Relaxed structures: Pmn21 Cu2ZnSiS4(110) on I4/mmm Ca4P2O(001)

2 cells of Cu2ZnSiS4(110) on 6 of Ca4P2O(001), with [001] along [1-10]; the film is strained by +4.0% and −1.8% in the plane and −0.5% along its normal. The learned potential PET-MAD placed the film on the substrate, for up to three pairs of terminations. DFT then relaxed up to 6 Å on each side of the interface, with the rest of the substrate held and the rest of the film rigid, and the same atoms of each slab alone.

The interface (72 Ca, 32 Cu, 18 O, 36 P, 64 S, 16 Si and 16 Zn atoms), relaxed in r2SCAN+rVV10:
254
Lattice="4.4829 4.4829 0 -13.4488 13.4488 0 0 0 53.76" pbc="T T F"
Ca 0.003 0.005 6.758
Ca -4.481 4.488 6.758
Ca 0.003 4.488 6.758
Ca -8.963 8.971 6.758
Ca -4.481 8.971 6.758
Ca -8.963 13.454 6.758
P 2.236 2.239 7.207
P -2.247 6.722 7.207
P 2.236 6.722 7.207
P -6.73 11.205 7.207
P -2.247 11.205 7.207
P -6.73 15.688 7.207
O -0.001 4.481 9.227
O 4.482 4.481 9.227
O -4.484 8.964 9.227
O -0.001 8.964 9.227
O -8.967 13.447 9.227
O -4.484 13.447 9.227
Ca -0.003 2.241 9.271
Ca -2.244 4.482 9.268
Ca 2.239 4.482 9.268
Ca -4.486 6.724 9.271
Ca -0.003 6.724 9.271
Ca -6.727 8.965 9.268
Ca -2.244 8.965 9.268
Ca -8.969 11.207 9.271
Ca -4.486 11.207 9.271
Ca -11.21 13.448 9.268
Ca -6.727 13.448 9.268
Ca -8.969 15.69 9.271
P -2.241 2.241 11.327
P 2.242 2.242 11.327
P -6.724 6.724 11.327
P -2.242 6.724 11.327
P -11.207 11.207 11.327
P -6.724 11.207 11.327
Ca 0 0 11.887
Ca -4.483 4.483 11.887
Ca 0 4.483 11.887
Ca -8.966 8.966 11.887
Ca -4.483 8.966 11.887
Ca -8.966 13.449 11.887
Ca -2.242 2.241 14.19
Ca 2.242 2.242 14.19
Ca -6.724 6.724 14.19
Ca -2.242 6.724 14.19
Ca -11.207 11.207 14.19
Ca -6.724 11.207 14.19
P 0 0 14.749
P -4.483 4.483 14.749
P 0 4.483 14.749
P -8.966 8.966 14.749
P -4.483 8.966 14.749
P -8.966 13.449 14.749
O -2.241 2.241 16.791
Ca 0 2.241 16.791
O 2.242 2.242 16.791
Ca -2.241 4.483 16.791
Ca 2.241 4.483 16.791
O -6.724 6.724 16.791
Ca -4.483 6.724 16.791
O -2.242 6.724 16.791
Ca 0 6.724 16.791
Ca -6.724 8.966 16.791
Ca -2.242 8.966 16.791
O -11.207 11.207 16.791
Ca -8.966 11.207 16.791
O -6.724 11.207 16.791
Ca -4.483 11.207 16.791
Ca -11.207 13.449 16.791
Ca -6.724 13.449 16.791
Ca -8.966 15.69 16.791
P 0 0 18.831
P -4.483 4.483 18.831
P 0 4.483 18.831
P -8.966 8.966 18.831
P -4.483 8.966 18.831
P -8.966 13.449 18.831
Ca -2.241 2.241 19.391
Ca 2.242 2.242 19.391
Ca -6.724 6.724 19.391
Ca -2.242 6.724 19.391
Ca -11.207 11.207 19.391
Ca -6.724 11.207 19.391
Ca 0 0 21.694
Ca -4.483 4.483 21.694
Ca 0 4.483 21.694
Ca -8.966 8.966 21.694
Ca -4.483 8.966 21.694
Ca -8.966 13.449 21.694
P -2.241 2.241 22.254
P 2.242 2.242 22.254
P -6.724 6.724 22.254
P -2.242 6.724 22.254
P -11.207 11.207 22.254
P -6.724 11.207 22.254
O -8.966 13.42 24.02
O -4.529 13.452 23.992
Ca -6.809 9.021 24.249
Ca -11.149 13.377 24.222
Ca -8.884 15.616 24.246
Ca 0.034 2.227 24.29
Ca -2.197 4.478 24.315
Ca 2.292 4.48 24.252
Ca 0.081 6.742 24.329
Ca -8.999 11.178 24.262
Ca -4.569 11.25 24.26
O -13.408 13.43 24.282
Ca -6.749 13.43 24.295
O 0.051 4.482 24.407
Ca -4.532 6.764 24.404
O -4.514 8.986 24.438
Ca -2.267 9.041 24.506
O -4.442 4.501 24.586
P -6.941 6.952 26.212
P -6.886 11.297 26.323
P -11.058 15.643 26.26
P -6.705 15.636 26.256
P -2.096 2.196 26.36
P -2.007 6.645 26.392
Ca -8.858 17.766 26.683
Ca 0.175 4.412 26.911
Ca -4.13 4.302 27.046
Ca -5.025 9.258 27.017
Ca -9.072 12.973 27.223
Ca -4.84 13.38 27.322
Cu -2.586 11.226 28.399
Zn -2.572 7.087 28.5
Zn -10.683 15.52 28.537
S -4.881 6.564 28.921
S -11.987 13.575 29.043
S -4.575 10.862 29.247
S 1.969 4.098 29.347
Cu -0.629 0.76 29.605
S -9.639 11.114 29.874
S -2.81 4.285 30.038
S -8.721 14.945 30.067
Si -11.562 11.917 30.321
S -1.846 8.249 30.402
Si -4.661 5.207 30.51
Cu -8.287 12.788 30.517
Cu -1.51 6.024 30.575
S -6.95 8.933 30.922
Si -5.474 10.487 31.126
S -0.321 2.225 31.269
Si 1.216 3.73 31.313
Cu -9.102 9.528 31.539
S -6.338 12.436 31.588
Cu -2.504 2.779 31.716
S 0.384 5.662 31.733
Cu -9.801 14.515 32.13
Cu -3.162 7.922 32.287
S -11.421 12.836 32.285
S -4.724 6.237 32.379
Zn -6.862 7.319 32.603
Zn -0.03 0.407 32.736
S 2.763 3.2 32.674
S -4.014 10.054 32.651
S -8.991 10.504 33.642
S -2.324 3.828 33.725
Zn -7.347 12.215 33.682
Zn -0.695 5.512 33.796
Cu -4.429 4.678 34.02
S -1.624 7.628 34.019
Cu -11.092 11.349 34.008
S -8.343 14.323 33.998
Cu 1.695 3.096 34.731
Cu -5.029 9.821 34.731
S 0.049 1.492 34.825
S -6.675 8.217 34.825
Si -1.896 2.335 35.179
S 1.083 5.265 35.237
Si -8.62 9.059 35.179
S -5.641 11.99 35.237
S -4.11 5.972 35.889
Si -2.552 7.468 35.948
S -10.834 12.697 35.889
Si -9.276 14.192 35.948
S -3.39 9.414 36.303
S -10.114 16.138 36.303
Cu -6.282 6.58 36.403
Cu -13.006 13.305 36.403
S -1.767 3.308 37.094
Cu -0.213 4.998 37.131
S -8.491 10.032 37.094
Cu -6.937 11.723 37.131
Zn -3.883 4.282 37.477
S -1.09 7.086 37.459
Zn -10.607 11.007 37.477
S -7.814 13.81 37.459
S 0.633 0.884 38.449
Zn 2.31 2.57 38.423
S -6.091 7.609 38.449
Zn -4.415 9.294 38.423
Cu -1.462 1.754 38.767
S 1.343 4.676 38.808
Cu -8.187 8.479 38.767
S -5.382 11.4 38.808
Cu -2.108 6.899 39.506
Cu -8.832 13.623 39.506
S -3.753 5.295 39.601
S -10.478 12.02 39.601
Si -5.698 6.138 39.954
S -2.719 9.068 40.013
Si -12.423 12.862 39.954
S -9.444 15.792 40.013
S -1.189 3.051 40.665
Si 0.37 4.546 40.723
S -7.913 9.775 40.665
Si -6.354 11.271 40.723
S -0.468 6.492 41.079
S -7.193 13.217 41.079
Cu -3.36 3.659 41.179
Cu -10.085 10.383 41.179
S -5.569 7.111 41.87
Cu -4.016 8.801 41.907
S -12.294 13.835 41.87
Cu -10.74 15.526 41.907
Zn -0.952 1.343 42.204
S 1.853 4.166 42.209
Zn -7.677 8.067 42.204
S -4.872 10.89 42.209
S -3.229 4.73 43.203
Zn -1.512 6.398 43.202
S -9.954 11.455 43.203
Zn -8.236 13.122 43.202
S -2.491 8.493 43.618
S -9.216 15.217 43.618
Cu -5.318 5.632 43.718
Cu -12.042 12.356 43.718
S -0.813 2.437 44.271
Cu 0.936 3.95 44.273
S -7.537 9.162 44.271
Cu -5.788 10.674 44.273
Si -2.756 3.233 44.677
S 0.253 6.128 44.735
Si -9.48 9.957 44.677
S -6.472 12.852 44.735
Cu 3.921 4.982 45.341
Cu -2.804 11.707 45.341
S -5.078 6.957 45.635
Si -3.469 8.453 45.571
S -11.802 13.681 45.635
Si -10.194 15.177 45.571
S 2.365 3.574 45.987
S -4.359 10.298 45.987
Cu -1.471 6.021 46.175
Cu -8.195 12.745 46.175
Zn -4.78 4.845 46.42
Zn -11.504 11.57 46.42
S -2.612 4.155 46.597
S -9.336 10.879 46.597
S -2.023 8.002 47.086
S -8.747 14.727 47.086

The strained slab of Pmn21 Cu2ZnSiS4(110) alone (32 Cu, 64 S, 16 Si and 16 Zn atoms), relaxed in r2SCAN+rVV10:
128
Lattice="4.4829 4.4829 0 -13.4488 13.4488 0 0 0 32" pbc="T T F"
S -5.165 6.646 6.856
S -11.89 13.37 6.856
S 2.187 3.823 7.343
S -4.538 10.547 7.343
Zn -3.859 8.38 7.535
Zn -10.584 15.104 7.535
Cu -0.429 0.493 7.739
Cu -7.153 7.217 7.739
S -2.879 4.315 7.991
S -9.604 11.039 7.991
S -1.748 8.089 8.321
S -8.473 14.813 8.321
Si -4.722 5.215 8.39
Si -11.447 11.939 8.39
Cu -1.477 5.892 8.602
Cu -8.202 12.616 8.601
S -0.32 2.195 9.199
S -7.044 8.919 9.199
Si 1.264 3.681 9.264
Si -5.46 10.406 9.264
Cu -2.5 2.842 9.677
S 0.454 5.618 9.674
Cu -9.224 9.566 9.677
S -6.271 12.342 9.674
Cu -3.077 7.835 10.232
Cu -9.802 14.56 10.232
S -4.695 6.191 10.337
S -11.42 12.915 10.337
Zn -0.072 0.445 10.749
S 2.751 3.207 10.742
Zn -6.797 7.17 10.749
S -3.974 9.932 10.742
S -2.288 3.787 11.743
S -9.012 10.511 11.743
Zn -0.629 5.469 11.752
Zn -7.354 12.193 11.752
Cu -4.395 4.66 12.029
Cu -11.119 11.384 12.029
S -1.596 7.586 12.057
S -8.321 14.311 12.057
Cu 1.704 3.069 12.78
Cu -5.02 9.794 12.78
S 0.058 1.466 12.874
S -6.666 8.19 12.874
Si -1.887 2.308 13.228
Si -8.611 9.032 13.228
S 1.092 5.238 13.286
S -5.632 11.963 13.286
S -4.101 5.945 13.938
S -10.825 12.67 13.938
Si -2.543 7.441 13.997
Si -9.267 14.165 13.997
S -3.381 9.387 14.352
S -10.105 16.111 14.352
Cu -6.273 6.553 14.452
Cu -12.997 13.278 14.452
S -1.758 3.281 15.144
S -8.482 10.005 15.144
Cu -0.204 4.971 15.18
Cu -6.928 11.696 15.18
Zn -3.874 4.255 15.526
S -1.081 7.059 15.508
Zn -10.598 10.98 15.526
S -7.805 13.783 15.508
S 0.642 0.857 16.498
Zn 2.319 2.543 16.472
S -6.082 7.582 16.498
Zn -4.406 9.267 16.472
Cu -1.453 1.727 16.816
Cu -8.178 8.452 16.816
S 1.352 4.649 16.857
S -5.373 11.373 16.857
S -3.744 5.268 17.65
Cu -2.099 6.872 17.555
S -10.469 11.993 17.65
Cu -8.823 13.597 17.555
Si -5.689 6.111 18.003
Si -12.414 12.835 18.003
S -2.71 9.041 18.062
S -9.435 15.766 18.062
S -1.179 3.024 18.714
S -7.904 9.748 18.714
Si 0.379 4.519 18.772
Si -6.345 11.244 18.772
S -0.459 6.465 19.128
S -7.184 13.19 19.128
Cu -3.351 3.632 19.228
Cu -10.076 10.356 19.228
S -5.56 7.084 19.919
S -12.285 13.808 19.919
Cu -4.007 8.774 19.956
Cu -10.731 15.499 19.956
Zn -0.943 1.316 20.253
S 1.862 4.139 20.258
Zn -7.668 8.04 20.253
S -4.863 10.863 20.258
S -3.22 4.703 21.252
Zn -1.503 6.371 21.251
S -9.945 11.428 21.252
Zn -8.227 13.095 21.251
S -2.482 8.466 21.667
S -9.207 15.19 21.667
Cu -5.309 5.605 21.767
Cu -12.033 12.329 21.767
S -0.804 2.41 22.32
Cu 0.945 3.923 22.322
S -7.528 9.135 22.32
Cu -5.779 10.648 22.322
Si -2.747 3.206 22.726
Si -9.471 9.931 22.726
S 0.262 6.101 22.784
S -6.463 12.825 22.784
Cu 3.93 4.955 23.39
Cu -2.795 11.68 23.39
Si -3.46 8.426 23.62
Si -10.185 15.15 23.62
S -5.069 6.93 23.684
S -11.793 13.655 23.684
S 2.374 3.547 24.036
S -4.35 10.271 24.036
Cu -1.462 5.994 24.224
Cu -8.186 12.718 24.224
Zn -4.771 4.819 24.469
Zn -11.495 11.543 24.469
S -2.603 4.128 24.646
S -9.327 10.852 24.646
S -2.014 7.976 25.136
S -8.738 14.7 25.136
